Relaxed structures from a DFT study of the Σ25 (430)[001] symmetric tilt grain boundary in CsCl-type RuAl

They can include metastable forms and reference structures, such as a clean host or a free molecule. Learned potentials proposed many of the starting structures, and made any amorphous part.

One form of the boundary (40 Al and 40 Ru atoms), relaxed in r2SCAN:
80
Lattice="2.983 0 0 0 14.9152 0 0 0 24.4064" pbc="T T T"
Ru 1.492 11.498 0.014
Al 0 13.511 0.016
Ru 1.492 0.612 0.854
Al 0 2.691 1.289
Ru 1.492 4.78 1.379
Al 0 6.942 1.456
Ru 1.492 9.179 1.741
Al 0 11.307 2.093
Ru 1.492 13.503 2.146
Ru 1.492 2.362 3.464
Al 0 4.472 3.507
Ru 1.492 6.602 3.497
Al 0 8.594 3.534
Al 0 0.281 3.792
Ru 1.492 12.906 4.431
Al 0 10.96 5.109
Ru 1.492 8.92 5.391
Ru 1.492 4.638 5.619
Al 0 6.744 5.562
Al 0 2.532 5.695
Ru 1.492 0.443 5.968
Al 0 13.35 6.587
Ru 1.492 11.297 7.1
Al 0 9.191 7.436
Ru 1.492 7.058 7.586
Al 0 4.936 7.733
Ru 1.492 2.827 7.893
Al 0 0.776 8.104
Ru 1.492 13.645 8.695
Al 0 11.575 9.196
Ru 1.492 9.476 9.451
Al 0 7.34 9.629
Ru 1.492 5.213 9.824
Al 0 3.149 10.035
Ru 1.492 1.045 10.262
Al 0 13.917 10.855
Ru 1.492 11.904 11.285
Al 0 9.781 11.506
Ru 1.492 7.643 11.675
Al 0 5.519 11.866
Al 0 1.404 12.219
Ru 1.492 3.417 12.217
Ru 1.492 14.303 13.058
Al 0 12.224 13.492
Ru 1.492 10.136 13.583
Al 0 7.973 13.659
Ru 1.492 5.736 13.944
Ru 1.492 1.412 14.35
Al 0 3.608 14.296
Al 0 6.322 15.737
Ru 1.492 8.314 15.7
Al 0 10.444 15.711
Ru 1.492 12.553 15.667
Al 0 14.635 15.995
Ru 1.492 2.009 16.634
Al 0 3.955 17.312
Ru 1.492 5.995 17.594
Al 0 8.171 17.765
Ru 1.492 10.277 17.823
Al 0 12.383 17.898
Ru 1.492 14.472 18.171
Al 0 1.565 18.79
Ru 1.492 3.618 19.303
Al 0 5.724 19.639
Ru 1.492 7.858 19.789
Al 0 9.979 19.936
Ru 1.492 12.089 20.096
Al 0 14.14 20.307
Ru 1.492 1.27 20.898
Al 0 3.34 21.399
Ru 1.492 5.439 21.654
Al 0 7.576 21.832
Ru 1.492 9.703 22.027
Al 0 11.766 22.238
Ru 1.492 13.87 22.466
Al 0 0.998 23.058
Ru 1.492 3.011 23.488
Al 0 5.134 23.709
Ru 1.492 7.273 23.878
Al 0 9.396 24.069

One form of the boundary (40 Al and 40 Ru atoms), relaxed in r2SCAN:
80
Lattice="2.983 0 0 0 14.9152 0 0 0 24.4091" pbc="T T T"
Ru 1.492 13.647 0.119
Al 0 0.777 0.71
Ru 1.492 2.829 0.921
Al 0 4.938 1.082
Ru 1.492 7.059 1.229
Al 0 9.192 1.379
Ru 1.492 11.299 1.714
Al 0 13.352 2.227
Ru 1.492 0.445 2.846
Al 0 2.534 3.119
Ru 1.492 4.64 3.195
Al 0 6.746 3.253
Ru 1.492 8.923 3.424
Al 0 10.962 3.705
Ru 1.492 12.909 4.382
Al 0 0.281 5.022
Al 0 4.473 5.307
Ru 1.492 6.603 5.318
Al 0 8.595 5.281
Ru 1.492 2.363 5.35
Al 0 11.303 6.726
Ru 1.492 13.499 6.668
Ru 1.492 9.176 7.076
Ru 1.492 4.779 7.436
Al 0 6.94 7.359
Al 0 2.69 7.527
Ru 1.492 0.609 7.958
Ru 1.492 11.497 8.804
Al 0 13.51 8.799
Al 0 9.394 9.154
Ru 1.492 7.27 9.344
Al 0 5.132 9.512
Ru 1.492 3.01 9.733
Al 0 0.996 10.162
Ru 1.492 13.869 10.756
Al 0 11.765 10.985
Ru 1.492 9.701 11.195
Al 0 7.574 11.39
Ru 1.492 5.437 11.568
Al 0 3.338 11.822
Ru 1.492 1.268 12.323
Al 0 14.138 12.915
Ru 1.492 12.087 13.125
Al 0 9.977 13.286
Ru 1.492 7.856 13.434
Al 0 5.723 13.584
Ru 1.492 3.616 13.918
Al 0 1.563 14.431
Ru 1.492 14.47 15.05
Al 0 12.381 15.324
Ru 1.492 10.275 15.399
Al 0 8.169 15.457
Ru 1.492 5.992 15.629
Al 0 3.953 15.909
Ru 1.492 2.006 16.587
Al 0 14.634 17.226
Al 0 6.32 17.486
Ru 1.492 8.313 17.522
Al 0 10.442 17.512
Ru 1.492 12.552 17.555
Ru 1.492 1.416 18.873
Al 0 3.612 18.931
Ru 1.492 5.739 19.281
Al 0 7.975 19.563
Ru 1.492 10.137 19.64
Al 0 12.225 19.732
Ru 1.492 14.306 20.163
Al 0 1.406 21.003
Ru 1.492 3.418 21.008
Al 0 5.521 21.359
Ru 1.492 7.645 21.549
Al 0 9.783 21.717
Ru 1.492 11.905 21.938
Al 0 13.919 22.366
Ru 1.492 1.046 22.961
Al 0 3.15 23.189
Ru 1.492 5.215 23.399
Al 0 7.341 23.594
Ru 1.492 9.478 23.773
Al 0 11.577 24.026

One form of the boundary (42 Al and 42 Ru atoms), relaxed in r2SCAN:
84
Lattice="2.983 0 0 0 14.9152 0 0 0 25.6004" pbc="T T T"
Ru 1.492 0.105 0.469
Al 0 2.394 1.223
Ru 1.492 4.495 1.511
Al 0 6.592 1.475
Ru 1.492 8.701 1.492
Al 0 10.706 1.465
Ru 1.492 0.534 2.754
Al 0 13.27 2.914
Ru 1.492 11.166 3.333
Ru 1.492 6.878 3.631
Al 0 9.006 3.578
Al 0 4.781 3.693
Ru 1.492 2.671 3.945
Al 0 0.609 4.809
Ru 1.492 13.487 4.96
Al 0 11.407 5.415
Ru 1.492 9.305 5.628
Al 0 7.211 5.761
Ru 1.492 5.109 5.887
Al 0 3.053 6.14
Ru 1.492 0.995 6.716
Al 0 13.79 7.051
Ru 1.492 11.714 7.465
Al 0 9.641 7.748
Ru 1.492 7.539 7.88
Al 0 5.438 8.017
Ru 1.492 3.361 8.27
Al 0 1.252 8.734
Ru 1.492 14.064 9.124
Al 0 12.011 9.627
Ru 1.492 9.952 9.882
Al 0 7.857 10.003
Ru 1.492 5.761 10.127
Al 0 3.639 10.304
Ru 1.492 1.554 10.737
Al 0 14.38 11.163
Ru 1.492 12.353 11.8
Ru 1.492 8.162 12.143
Al 0 10.272 12.084
Al 0 6.07 12.2
Ru 1.492 3.936 12.355
Al 0 1.887 12.704
Ru 1.492 14.81 13.269
Al 0 12.522 14.023
Al 0 4.209 14.265
Ru 1.492 6.214 14.292
Al 0 8.323 14.275
Ru 1.492 10.42 14.311
Ru 1.492 14.382 15.555
Al 0 1.645 15.714
Ru 1.492 3.749 16.134
Al 0 5.909 16.378
Ru 1.492 8.038 16.431
Al 0 10.134 16.493
Ru 1.492 12.244 16.745
Al 0 14.306 17.61
Ru 1.492 1.428 17.76
Al 0 3.508 18.215
Ru 1.492 5.61 18.429
Al 0 7.704 18.561
Ru 1.492 9.806 18.687
Al 0 11.862 18.94
Ru 1.492 13.92 19.516
Al 0 1.125 19.851
Ru 1.492 3.202 20.265
Al 0 5.274 20.548
Ru 1.492 7.376 20.681
Al 0 9.477 20.817
Ru 1.492 11.554 21.07
Al 0 13.663 21.534
Ru 1.492 0.852 21.924
Al 0 2.904 22.427
Ru 1.492 4.963 22.683
Al 0 7.058 22.803
Ru 1.492 9.154 22.927
Al 0 11.276 23.105
Ru 1.492 13.361 23.538
Al 0 0.535 23.963
Ru 1.492 2.563 24.6
Al 0 4.644 24.885
Ru 1.492 6.753 24.943
Al 0 8.845 25
Ru 1.492 10.979 25.155
Al 0 13.028 25.504

One form of the boundary (82 Al and 82 Ru atoms), relaxed in r2SCAN:
164
Lattice="5.9661 0 0 2.983 14.9152 0 0 0 24.8848" pbc="T T T"
Ru 2.984 0.919 0.663
Ru 5.965 0.919 0.663
Al 1.492 2.986 1.068
Al 4.475 2.986 1.064
Ru 2.983 5.081 1.213
Ru 5.966 5.081 1.213
Al 1.492 7.215 1.314
Al 4.475 7.214 1.31
Ru 2.985 9.355 1.427
Ru 5.964 9.355 1.427
Al 4.475 11.486 1.62
Al 7.458 11.479 1.606
Ru 2.967 13.581 2.116
Ru 5.982 13.581 2.116
Al 1.492 0.702 2.892
Al 4.475 0.705 2.927
Ru 2.984 2.702 3.21
Ru 5.965 2.702 3.21
Al 1.492 4.796 3.338
Al 4.475 4.796 3.336
Ru 2.985 6.913 3.385
Ru 5.964 6.913 3.385
Al 4.475 9.022 3.433
Al 7.458 9.017 3.435
Ru 2.973 11.174 3.649
Ru 5.976 11.174 3.649
Al 4.475 13.229 4.074
Al 7.458 13.253 4.152
Ru 2.957 0.204 5.177
Ru 5.993 0.204 5.177
Al 1.492 2.416 5.442
Al 4.475 2.412 5.425
Ru 2.983 4.581 5.465
Ru 5.966 4.581 5.465
Al 1.492 6.667 5.473
Al 4.475 6.669 5.48
Ru 2.979 8.782 5.485
Ru 5.97 8.782 5.485
Al 4.475 10.739 5.483
Al 7.458 10.785 5.517
Ru 7.458 13.174 6.689
Al 4.475 13.278 6.753
Ru 3.014 11.151 7.357
Ru 5.935 11.151 7.357
Al 4.475 8.932 7.531
Al 7.458 8.968 7.529
Al 1.492 4.717 7.592
Al 4.475 4.724 7.594
Ru 2.977 6.846 7.563
Ru 5.972 6.846 7.563
Ru 2.984 2.602 7.675
Ru 5.965 2.602 7.675
Al 4.475 0.594 7.803
Al 1.492 0.642 8.064
Ru 2.946 13.492 8.82
Ru 6.004 13.492 8.82
Al 4.475 11.372 9.38
Al 7.458 11.355 9.366
Ru 2.978 9.244 9.528
Ru 5.971 9.244 9.528
Al 1.492 7.097 9.636
Al 4.475 7.101 9.637
Ru 2.983 4.963 9.721
Ru 5.966 4.963 9.721
Al 1.492 2.865 9.872
Al 4.475 2.867 9.854
Ru 2.996 0.775 10.257
Ru 5.953 0.775 10.257
Al 4.475 13.67 11.027
Al 7.458 13.664 11.02
Ru 2.981 11.631 11.37
Ru 5.968 11.631 11.37
Al 4.475 9.516 11.586
Al 7.458 9.517 11.594
Ru 2.981 7.389 11.698
Ru 5.968 7.389 11.698
Al 1.492 5.261 11.799
Al 4.475 5.263 11.798
Ru 2.985 3.155 12.022
Ru 5.964 3.155 12.022
Al 1.492 1.123 12.378
Al 4.475 1.12 12.4
Ru 2.984 13.996 13.105
Ru 5.965 13.996 13.105
Al 4.475 11.929 13.506
Al 7.458 11.93 13.51
Ru 2.983 9.834 13.656
Ru 5.966 9.834 13.656
Al 4.475 7.701 13.753
Al 7.458 7.7 13.756
Ru 2.985 5.56 13.869
Ru 5.964 5.56 13.869
Al 1.492 3.437 14.048
Al 4.475 3.43 14.062
Ru 2.967 1.334 14.558
Ru 5.982 1.334 14.558
Al 7.458 14.213 15.334
Al 4.475 14.211 15.37
Ru 2.984 12.213 15.652
Ru 5.965 12.213 15.652
Ru 2.985 8.002 15.827
Ru 5.964 8.002 15.827
Al 4.475 10.119 15.778
Al 7.458 10.119 15.78
Al 1.492 5.899 15.878
Al 4.475 5.893 15.875
Ru 2.973 3.741 16.092
Ru 5.976 3.741 16.092
Al 4.475 1.686 16.516
Al 1.492 1.662 16.594
Ru 2.957 14.712 17.619
Ru 5.993 14.712 17.619
Al 4.475 4.176 17.925
Ru 2.979 6.133 17.928
Ru 5.97 6.133 17.928
Al 4.475 8.246 17.922
Al 7.458 8.248 17.916
Ru 2.983 10.334 17.907
Ru 5.966 10.334 17.907
Al 4.475 12.503 17.867
Al 7.458 12.499 17.884
Al 1.492 4.13 17.96
Ru 1.492 1.741 19.131
Al 4.475 1.637 19.195
Ru 3.014 3.764 19.799
Ru 5.935 3.764 19.799
Al 1.492 5.947 19.971
Al 4.475 5.984 19.973
Ru 2.977 8.069 20.005
Ru 5.972 8.069 20.005
Al 4.475 10.192 20.036
Al 7.458 10.198 20.035
Ru 2.984 12.313 20.118
Ru 5.965 12.313 20.118
Al 4.475 14.321 20.245
Al 7.458 14.273 20.507
Ru 2.946 1.423 21.262
Ru 6.004 1.423 21.262
Al 4.475 3.544 21.822
Al 1.492 3.56 21.809
Ru 2.978 5.671 21.97
Ru 5.971 5.671 21.97
Al 4.475 7.815 22.079
Al 7.458 7.819 22.078
Ru 2.983 9.953 22.163
Ru 5.966 9.953 22.163
Al 4.475 12.048 22.296
Al 7.458 12.051 22.315
Ru 2.996 14.14 22.699
Ru 5.953 14.14 22.699
Al 4.475 1.245 23.469
Al 1.492 1.251 23.462
Ru 2.981 3.285 23.812
Ru 5.968 3.285 23.812
Al 1.492 5.399 24.036
Al 4.475 5.399 24.028
Ru 2.981 7.526 24.141
Ru 5.968 7.526 24.141
Al 4.475 9.652 24.241
Al 7.458 9.655 24.242
Ru 2.985 11.76 24.464
Ru 5.964 11.76 24.464
Al 4.475 13.795 24.843
Al 7.458 13.792 24.82

One form of the boundary (40 Al and 40 Ru atoms), relaxed in r2SCAN:
80
Lattice="2.983 0 0 0 14.9152 0 0 0 24.4354" pbc="T T T"
Al 0.153 0.898 0.689
Ru 1.621 2.926 0.948
Al 0.104 5.037 1.143
Ru 1.59 7.168 1.274
Al 0.126 9.305 1.418
Ru 1.701 11.404 1.743
Al 0.239 13.432 2.035
Ru 1.636 0.503 2.859
Al 0.08 2.612 3.139
Ru 1.555 4.728 3.226
Al 0.063 6.857 3.295
Ru 1.583 9.05 3.464
Al 0.272 11.128 3.783
Ru 2.018 13.189 4.276
Al 0 0.441 5.345
Ru 1.492 2.473 5.345
Al 0 4.57 5.345
Ru 1.492 6.68 5.345
Al 0 8.69 5.345
Ru 0.965 13.189 6.414
Al 2.711 11.128 6.907
Ru 1.4 9.05 7.226
Al 2.92 6.857 7.395
Ru 1.428 4.728 7.464
Al 2.903 2.612 7.551
Ru 1.347 0.503 7.831
Al 2.744 13.432 8.655
Ru 1.282 11.404 8.947
Al 2.857 9.305 9.272
Ru 1.393 7.168 9.416
Al 2.879 5.037 9.547
Ru 1.362 2.926 9.742
Al 2.83 0.898 10.001
Ru 1.311 13.783 10.703
Al 2.822 11.693 11.054
Ru 1.368 9.596 11.293
Al 2.875 7.458 11.454
Ru 1.368 5.319 11.615
Al 2.822 3.222 11.853
Ru 1.311 1.132 12.205
Al 2.83 14.017 12.907
Ru 1.362 11.989 13.165
Al 2.879 9.878 13.36
Ru 1.393 7.748 13.492
Al 2.857 5.61 13.636
Ru 1.282 3.511 13.961
Al 2.744 1.483 14.253
Ru 1.347 14.412 15.077
Ru 1.428 10.188 15.444
Al 2.903 12.303 15.357
Al 2.92 8.059 15.513
Ru 1.4 5.865 15.681
Al 2.711 3.787 16
Ru 0.965 1.726 16.494
Al 0 6.225 17.563
Ru 1.492 8.235 17.563
Al 0 10.345 17.563
Ru 1.492 12.442 17.563
Al 0 14.474 17.563
Ru 2.018 1.726 18.631
Al 0.272 3.787 19.125
Ru 1.583 5.865 19.444
Al 0.063 8.059 19.613
Ru 1.555 10.188 19.682
Al 0.08 12.303 19.768
Ru 1.636 14.412 20.049
Al 0.239 1.483 20.873
Ru 1.701 3.511 21.164
Al 0.126 5.61 21.49
Ru 1.59 7.748 21.633
Al 0.104 9.878 21.765
Ru 1.621 11.989 21.96
Al 0.153 14.017 22.219
Ru 1.672 1.132 22.92
Al 0.161 3.222 23.272
Ru 1.615 5.319 23.511
Al 0.108 7.458 23.672
Ru 1.615 9.596 23.832
Al 0.161 11.693 24.071
Ru 1.672 13.783 24.423

The cleaved cell (40 Al and 40 Ru atoms, net moment 3.5 μB), relaxed in r2SCAN:
80
Lattice="2.983 0 0 0 14.9152 0 0 0 37.4064" pbc="T T F"
Ru 1.494 13.139 6.966
Al 0.003 10.99 7.157
Ru 1.494 8.907 7.356
Al 0.003 6.795 7.629
Ru 1.494 4.677 7.863
Al 0.003 2.535 8.157
Ru 1.494 0.366 8.366
Al 0.003 13.266 9.018
Ru 1.494 11.233 9.207
Al 0.003 9.143 9.451
Ru 1.494 7.065 9.687
Al 0.003 4.963 9.935
Ru 1.494 2.858 10.205
Al 0.003 0.783 10.479
Ru 1.494 13.626 11.02
Al 0.003 11.55 11.33
Ru 1.494 9.471 11.534
Al 0.003 7.362 11.75
Ru 1.494 5.26 12.011
Al 0.003 3.186 12.295
Ru 1.494 1.073 12.562
Al 0.003 13.938 13.15
Ru 1.494 11.896 13.448
Al 0.003 9.79 13.639
Ru 1.494 7.676 13.818
Al 0.003 5.563 14.049
Ru 1.494 3.465 14.432
Al 0.003 1.44 14.497
Ru 1.494 14.316 15.356
Al 0.003 12.216 15.662
Al 0.003 7.987 15.821
Ru 1.494 10.134 15.758
Ru 1.494 5.787 16.126
Al 0.003 3.668 16.484
Ru 1.494 1.476 16.591
Al 0.003 6.347 17.925
Ru 1.494 8.337 17.886
Al 0.003 10.45 17.911
Ru 1.494 12.542 17.861
Al 0.003 14.627 18.197
Ru 1.494 1.994 18.875
Al 0.003 3.969 19.486
Ru 1.494 6.015 19.78
Al 0.003 8.179 19.965
Ru 1.494 10.276 20.036
Al 0.003 12.377 20.101
Ru 1.494 14.452 20.394
Al 0.003 1.557 21.006
Ru 1.494 3.63 21.46
Al 0.003 5.739 21.819
Ru 1.494 7.872 22.005
Al 0.003 9.969 22.175
Ru 1.494 12.068 22.31
Al 0.003 14.113 22.574
Ru 1.494 1.241 23.068
Al 0.003 3.346 23.501
Ru 1.494 5.462 23.828
Al 0.003 7.575 24.075
Ru 1.494 9.679 24.289
Al 0.003 11.763 24.46
Ru 1.494 13.828 24.762
Al 0.003 0.979 25.165
Ru 1.494 3.048 25.54
Al 0.003 5.153 25.871
Ru 1.494 7.265 26.146
Al 0.003 9.352 26.403
Ru 1.494 11.444 26.591
Al 0.003 13.509 26.871
Ru 1.494 0.651 27.227
Al 0.003 2.736 27.603
Ru 1.494 4.83 27.904
Al 0.003 6.933 28.195
Ru 1.494 9.112 28.553
Al 0.003 11.175 28.659
Ru 1.494 13.237 28.979
Al 0.003 0.378 29.305
Ru 1.494 2.413 29.671
Al 0.003 4.471 29.964
Ru 1.494 6.53 30.27
Al 0.003 8.49 30.44

The cleaved cell (40 Al and 40 Ru atoms, net moment 3.9 μB), relaxed in r2SCAN:
80
Lattice="2.983 0 0 0 14.9152 0 0 0 37.4064" pbc="T T F"
Al 0.003 8.295 7.001
Ru 1.494 6.339 7.186
Al 0.003 4.29 7.496
Ru 1.494 2.237 7.765
Al 0.003 0.183 8.071
Ru 1.494 13.038 8.404
Al 0.003 10.975 8.748
Ru 1.494 8.914 8.884
Al 0.003 6.749 9.267
Ru 1.494 4.651 9.56
Al 0.003 2.56 9.845
Ru 1.494 0.465 10.14
Al 0.003 13.313 10.502
Ru 1.494 11.244 10.815
Al 0.003 9.153 11.033
Ru 1.494 7.067 11.323
Al 0.003 4.962 11.611
Ru 1.494 2.86 11.917
Al 0.003 0.772 12.177
Ru 1.494 13.617 12.605
Al 0.003 11.558 12.937
Ru 1.494 9.476 13.142
Al 0.003 7.375 13.398
Ru 1.494 5.267 13.678
Al 0.003 3.189 13.997
Ru 1.494 1.054 14.241
Al 0.003 13.918 14.759
Ru 1.494 11.884 15.083
Al 0.003 9.772 15.245
Ru 1.494 7.676 15.47
Al 0.003 5.56 15.707
Ru 1.494 3.457 16.118
Al 0.003 1.427 16.161
Ru 1.494 14.302 16.975
Al 0.003 12.222 17.3
Ru 1.494 10.139 17.371
Al 0.003 7.999 17.474
Ru 1.494 5.785 17.781
Ru 1.494 1.457 18.24
Al 0.003 3.658 18.182
Ru 1.494 8.346 19.532
Al 0.003 10.458 19.519
Ru 1.494 12.556 19.499
Al 0.003 6.359 19.575
Al 0.003 14.641 19.833
Ru 1.494 2.029 20.517
Al 0.003 3.99 21.164
Ru 1.494 6.033 21.433
Al 0.003 8.193 21.613
Ru 1.494 10.296 21.649
Al 0.003 12.397 21.741
Ru 1.494 14.488 22.022
Al 0.003 1.586 22.65
Ru 1.494 3.655 23.14
Al 0.003 5.762 23.477
Ru 1.494 7.892 23.652
Al 0.003 10.009 23.775
Ru 1.494 12.104 23.94
Al 0.003 14.158 24.187
Ru 1.494 1.291 24.735
Al 0.003 3.375 25.207
Ru 1.494 5.478 25.495
Al 0.003 7.581 25.719
Ru 1.494 9.695 25.892
Al 0.003 11.776 26.059
Ru 1.494 13.858 26.343
Al 0.003 1.011 26.849
Ru 1.494 3.061 27.255
Al 0.003 5.174 27.552
Ru 1.494 7.293 27.78
Al 0.003 9.374 27.98
Ru 1.494 11.467 28.191
Al 0.003 13.495 28.344
Ru 1.494 0.585 28.995
Al 0.003 2.741 29.301
Ru 1.494 4.883 29.606
Al 0.003 7.013 29.836
Ru 1.494 9.14 30.074
Al 0.003 11.229 30.243
Ru 1.494 13.379 30.405
